Relaxed point defects in Co3Ta (Pm-3m)

Each is one defect in a periodic cell, named by the atoms that it adds and removes. Nearby atoms may have rearranged, and its site needn't be the most stable one. Unless it was free, the lattice is the bulk crystal's, which may come from another functional.

One interstitial H atom (Co27HTa9, net moment 15.7 μB), relaxed in r2SCAN with the lattice free:
37
Lattice="10.8667 -3.6232 7.2449 3.6232 -7.2449 10.8667 10.8674 -10.8674 10.8674" pbc="T T T"
Co 5.436 -1.816 3.626
Co 5.431 -3.627 5.438
Co 5.431 -5.436 7.249
Co 9.054 -5.44 7.247
Ta 7.236 -7.242 7.255
Co 9.055 -7.248 9.055
Co 10.866 -5.435 9.058
Co 9.058 -9.062 10.868
Ta 7.254 -7.256 10.862
Ta 10.858 -7.241 10.861
Co 12.679 -10.89 12.681
Co 7.247 -9.058 12.679
Co 10.848 -9.061 12.68
H 12.678 -9.061 12.681
Co 14.508 -9.06 12.682
Co 12.678 -12.683 14.492
Ta 7.253 -10.863 14.485
Ta 10.859 -10.88 14.499
Ta 14.497 -10.88 14.5
Co 12.678 -9.061 14.511
Co 12.678 -14.475 16.304
Co 10.866 -12.685 16.305
Co 14.49 -12.686 16.304
Co 18.112 -12.685 16.302
Co 12.677 -10.874 16.301
Co 16.301 -10.873 16.307
Ta 14.497 -14.486 18.123
Ta 18.112 -14.494 18.115
Co 16.302 -12.681 18.115
Ta 14.483 -10.88 18.105
Co 14.49 -16.305 19.926
Co 18.111 -16.304 19.928
Co 16.302 -14.493 19.927
Co 19.925 -14.494 19.924
Co 16.302 -16.305 21.718
Co 19.92 -16.305 21.736
Co 19.923 -18.117 23.548
